Relaxed surfaces of Nd2PtO4 (I4/mmm)

Miller indices refer to the conventional cell with roughly a = 4.0 Å, c = 12.2 Å. A slab's termination, or an adsorbate's site, needn't be the most stable one. Unless it was free, the lattice is the bulk crystal's, which may come from another functional.

A (001) slab (12 Nd, 24 O and 6 Pt atoms), relaxed in r2SCAN with the first 24 atoms held:
42
Lattice="5.6978 0 0 0 5.6978 0 0 0 34.0646" pbc="T T F"
Nd 0 0 12.048
Nd 2.849 2.849 12.048
Pt 2.849 0 13.942
O 1.424 1.424 13.942
O 4.273 1.424 13.942
Pt 0 2.849 13.942
O 1.424 4.273 13.942
O 4.273 4.273 13.942
Nd 0 0 15.835
Nd 2.849 2.849 15.835
O 1.424 1.424 17.032
O 4.273 1.424 17.032
O 1.424 4.273 17.032
O 4.273 4.273 17.032
Nd 2.849 0 18.23
Nd 0 2.849 18.23
Pt 0 0 20.123
O 1.424 1.424 20.123
O 4.273 1.424 20.123
Pt 2.849 2.849 20.123
O 1.424 4.273 20.123
O 4.273 4.273 20.123
Nd 2.849 0 22.016
Nd 0 2.849 22.016
Pt 0 0 7.816
O 4.412 1.286 8.109
O 1.286 4.412 8.109
Nd 2.849 0 9.639
Nd 0 2.849 9.639
O 1.438 1.438 10.768
O 4.259 4.259 10.768
O 4.274 1.424 10.907
O 1.424 4.274 10.907
O 4.274 1.425 23.157
O 1.424 4.273 23.157
O 1.438 1.41 23.296
O 4.259 4.287 23.296
Nd 0 0 24.425
Nd 2.849 2.849 24.425
O 4.412 1.563 25.956
O 1.286 4.135 25.956
Pt 0 2.849 26.248

A (001) slab (6 Nd, 12 O and 3 Pt atoms), relaxed in r2SCAN with the first 11 atoms held:
21
Lattice="4.029 0 0 0 4.029 0 0 0 32.1713" pbc="T T F"
Pt 0 0 12.048
O 2.014 0 12.048
O 0 2.014 12.048
Nd 2.014 2.014 13.942
O 2.014 0 15.139
O 0 2.014 15.139
Nd 0 0 16.337
O 2.014 0 18.23
O 0 2.014 18.23
Pt 2.014 2.014 18.23
Nd 0 0 20.123
Nd 0 0 7.984
O 2.014 0 8.998
O 0 2.014 8.998
Nd 2.014 2.014 10.372
O 2.014 0 21.281
O 0 2.014 21.281
Nd 2.014 2.014 22.545
O 2.014 0 24.203
O 0 2.014 24.203
Pt 0 0 24.448

A (105) slab (20 Nd, 40 O and 10 Pt atoms), relaxed in r2SCAN with the first 26 atoms held:
70
Lattice="8.0579 0 0 -2.0145 11.818 0 0 0 26.057" pbc="T T F"
Nd 0 2.243 11.415
Nd 4.029 2.243 11.415
O 2.014 11.718 11.448
O 6.043 11.718 11.448
O 0 4.95 11.975
Pt 2.014 4.95 11.975
O 4.029 4.95 11.975
Pt 6.043 4.95 11.975
Nd 0 7.657 12.535
Nd 4.029 7.657 12.535
O 0 10.001 12.502
O 4.029 10.001 12.502
O 2.014 3.233 13.028
O 6.043 3.233 13.028
Nd 2.014 10.627 13.522
Nd 6.043 10.627 13.522
O 2.014 8.284 13.555
O 6.043 8.284 13.555
O 0 1.516 14.082
Pt 2.014 1.516 14.082
O 4.029 1.516 14.082
Pt 6.043 1.516 14.082
Nd 0 4.224 14.642
Nd 4.029 4.224 14.642
O 0 6.567 14.609
O 4.029 6.567 14.609
O -0.076 1.578 7.272
Pt 6.062 11.641 7.968
O 1.966 5.039 8.258
O 6.1 5.071 8.312
Nd 1.86 2.758 8.353
Nd 6.174 2.788 8.376
O -1.613 9.974 8.804
O 1.955 10.159 9.14
O 4.011 3.267 9.188
Nd 4.016 5.586 9.317
Nd 0.032 5.712 9.285
O 0.011 3.412 9.443
Pt 6.076 8.348 9.807
Pt 2.015 8.375 9.865
O 4.056 8.536 10.045
O 0.022 7.989 10.079
O 2.029 1.621 10.328
O 6.028 1.651 10.34
Nd 0.046 11.028 10.422
Nd 3.971 10.991 10.428
O 2.297 6.568 10.836
O 5.75 6.644 10.881
O -0.25 11.61 15.124
O 4.282 11.659 15.128
Nd 2.06 7.235 15.636
Nd 5.984 7.303 15.636
O 2.013 4.832 15.723
O 6.037 4.831 15.715
O 6.067 9.845 16.049
O 2.037 10.363 16.02
Pt 0.062 9.923 16.245
Pt 3.998 9.901 16.19
O -0.007 2.989 16.603
Nd -0.018 0.67 16.7
Nd 4.031 0.896 16.756
O 4.01 3.25 16.869
O 3.967 8.121 16.921
O 0.435 8.31 17.267
O 2.003 1.378 17.734
O 6.04 1.385 17.742
Nd 1.849 3.659 17.685
Nd 6.176 3.672 17.672
Pt 0.027 6.637 18.081
O -0.066 4.874 18.76

A (103) slab (16 Nd, 32 O and 8 Pt atoms), relaxed in r2SCAN with the first 22 atoms held:
56
Lattice="4.029 0 0 0 17.2898 0 0 0 27.0436" pbc="T T F"
Nd 0 8.59 11.964
Nd 2.014 17.235 11.964
O 0 5.828 12.081
Pt 2.014 5.828 12.081
Pt 0 14.473 12.081
O 2.014 14.473 12.081
Nd 0 3.066 12.198
Nd 2.014 11.711 12.198
O 0 0.802 12.802
O 2.014 9.447 12.802
O 2.014 4.42 13.522
O 0 13.065 13.522
O 0 8.038 14.242
O 2.014 16.683 14.242
Nd 0 5.774 14.845
Nd 2.014 14.419 14.845
O 0 3.012 14.962
Pt 2.014 3.012 14.962
Pt 0 11.657 14.962
O 2.014 11.657 14.962
Nd 0 0.25 15.079
Nd 2.014 8.895 15.079
O 0 1.615 8.196
O 2.014 5.123 8.512
O 0 13.728 8.473
O 0 8.927 8.747
Pt 2.014 8.987 8.7
Nd 2.014 2.859 9.064
Nd 0 11.496 9.124
Pt 0 0.066 9.288
Nd 2.014 14.549 9.296
Nd 0 5.903 9.365
O 2.014 17.054 9.411
O 2.014 12.292 9.921
O 0 3.759 9.999
O 0 15.794 10.623
O 2.014 7.246 10.735
O 2.014 2.228 11.334
O 0 10.874 11.338
O 2.014 6.611 15.705
O 0 15.257 15.71
O 0 10.239 16.308
O 2.014 1.691 16.42
O 2.014 13.726 17.045
O 0 5.193 17.123
O 0 0.431 17.633
Nd 0 2.936 17.748
Nd 2.014 11.582 17.679
Pt 2.014 0.129 17.756
Nd 2.014 5.989 17.92
Nd 0 14.626 17.979
Pt 0 8.498 18.343
O 2.014 8.558 18.297
O 0 12.362 18.532
O 2.014 3.757 18.57
O 2.014 15.87 18.848

A (116) slab (28 Nd, 56 O and 14 Pt atoms), relaxed in r2SCAN with the first 38 atoms held:
98
Lattice="10.5479 0 0 0 11.3956 0 0 0 27.2071" pbc="T T F"
Nd 9.349 0 11.798
Nd 9.349 5.698 11.798
Pt 5.931 0 11.934
O 0.657 1.424 11.934
O 0.657 4.273 11.934
Pt 5.931 5.698 11.934
O 0.657 7.122 11.934
O 0.657 9.971 11.934
Nd 2.513 0 12.07
Nd 2.513 5.698 12.07
O 4.777 1.424 12.769
O 4.777 4.273 12.769
O 4.777 7.122 12.769
O 4.777 9.971 12.769
Nd 7.041 2.849 13.468
Nd 7.041 8.547 13.468
O 8.897 1.424 13.604
Pt 3.623 2.849 13.604
O 8.897 4.273 13.604
O 8.897 7.122 13.604
Pt 3.623 8.547 13.604
O 8.897 9.971 13.604
Nd 0.205 2.849 13.739
Nd 0.205 8.547 13.739
O 2.468 1.424 14.438
O 2.468 4.273 14.438
O 2.468 7.122 14.438
O 2.468 9.971 14.438
Nd 4.732 0 15.138
Nd 4.732 5.698 15.138
Pt 1.314 0 15.273
O 6.588 1.424 15.273
O 6.588 4.273 15.273
Pt 1.314 5.698 15.273
O 6.588 7.122 15.273
O 6.588 9.971 15.273
Nd 8.444 0 15.409
Nd 8.444 5.698 15.409
O 1.221 9.971 8.039
O 1.123 1.263 8.275
Nd 3.221 0 8.521
O 5.146 1.405 8.532
Nd 3.426 5.729 8.469
O 5.159 7.115 8.539
O 5.193 4.384 8.561
O 5.149 10.011 8.551
Pt 10.421 11.227 8.597
O 8.913 9.968 8.662
Nd 6.823 11.39 8.845
Pt 9.699 5.6 8.877
Nd 6.843 5.777 8.932
O 9.729 7.519 9.035
O 9.607 3.685 9.081
O 9.012 1.005 9.602
Pt 8.321 8.611 9.955
Pt 8.213 2.736 10.136
Nd 1.077 2.754 10.116
O 2.857 4.296 10.122
Nd 1.106 8.626 10.106
O 2.898 7.124 10.162
O 3.003 1.424 10.336
Nd 4.798 2.837 10.254
Nd 4.841 8.596 10.284
O 2.987 9.991 10.326
O 7.259 4.478 10.902
O 7.038 9.994 10.92
O 7.019 7.192 11.031
O 6.816 1.678 11.177
O 10.516 1.309 16.101
O 10.523 4.374 16.087
O 0.451 7.16 16.298
O 0.456 9.93 16.298
Nd 2.319 2.848 16.839
Pt 9.571 8.548 16.79
O 4.246 1.442 16.928
O 4.245 4.255 16.928
Nd 6.02 2.85 16.968
Nd 6.408 8.548 17.044
O 4.459 7.085 17.127
Nd 2.534 8.548 17.097
O 4.459 10.007 17.129
Pt 9.675 2.848 17.298
O 8.48 7.061 17.502
O 8.481 10.034 17.502
Nd 0.222 5.852 18.286
Nd 0.222 11.242 18.287
O 1.874 1.344 18.471
O 8.916 1.489 18.484
O 8.914 4.213 18.477
O 1.873 4.354 18.47
Nd 3.747 0.107 18.755
Nd 3.746 5.591 18.753
O 2.018 7.087 18.779
O 2.018 10.006 18.78
Pt 7.22 1.61 19.431
Pt 7.218 4.093 19.428
O 5.636 0.872 20.017
O 5.636 4.831 20.017
